Relaxed crystal structures

Pb2O(SeO4) (C2/m), relaxed in r2SCAN+rVV10:
{"group": "C2/m", "cell": {"a": 14.022, "b": 5.699, "c": 7.136, "beta": 115.33}, "sites": [["Pb", "4i", 0.1438, 0, 0.1174], ["Pb", "4i", 0.5187, 0, 0.2663], ["Se", "4i", 0.1661, 0, 0.6612], ["O", "4i", 0.0855, 0, 0.4116], ["O", "4i", 0.2894, 0, 0.6897], ["O", "8j", 0.1467, 0.2336, 0.7772], ["O", "4g", 0, 0.2536, 0]]}

PbO (P63/m), relaxed in r2SCAN+rVV10:
{"group": "P6_3/m", "cell": {"a": 7.764, "c": 4.891}, "sites": [["Pb", "6h", 0.3476, 0.0837, 0.25], ["O", "6h", 0.2076, 0.276, 0.25]]}

PbO (P-1), relaxed in r2SCAN+rVV10:
{"group": "P-1", "cell": {"a": 7.649, "b": 7.711, "c": 5.006, "alpha": 83.17, "beta": 94.48, "gamma": 119.29}, "sites": [["Pb", "2i", 0.3481, 0.0859, 0.261], ["Pb", "2i", 0.9065, 0.2617, 0.2105], ["Pb", "2i", 0.7393, 0.6503, 0.2712], ["O", "2i", 0.2043, 0.2808, 0.1986], ["O", "2i", 0.7195, 0.93, 0.2076], ["O", "2i", 0.072, 0.7933, 0.3283]]}

Pb3O2(SeO3) (Cmc21), relaxed in r2SCAN+rVV10:
{"group": "Cmc2_1", "cell": {"a": 10.463, "b": 11.366, "c": 5.804}, "sites": [["Pb", "4a", 0, 0.1069, 0.25], ["Pb", "8b", 0.263, 0.8992, 0.2467], ["Se", "4a", 0, 0.3421, 0.7692], ["O", "8b", 0.1357, -0.0006, 0.0003], ["O", "8b", 0.131, 0.4271, 0.8316], ["O", "4a", 0, 0.3316, 0.4836]]}

Pb3O2(SeO3) (Cmc21), relaxed in r2SCAN+rVV10:
{"group": "Cmc2_1", "cell": {"a": 9.102, "b": 12.151, "c": 5.843}, "sites": [["Pb", "4a", 0, 0.1021, 0.25], ["Pb", "8b", 0.3018, 0.905, 0.2613], ["Se", "4a", 0, 0.3008, 0.7397], ["O", "8b", 0.1582, -0.0032, 0.021], ["O", "8b", 0.1469, 0.2486, 0.8838], ["O", "4a", 0, 0.4339, 0.8295]]}

PbO (P-421m), relaxed in r2SCAN+rVV10:
{"group": "P-42_1m", "cell": {"a": 4.995, "c": 5.996}, "sites": [["Pb", "4e", 0.2441, 0.7441, 0.2294], ["O", "4e", 0.2857, 0.7857, 0.8633]]}
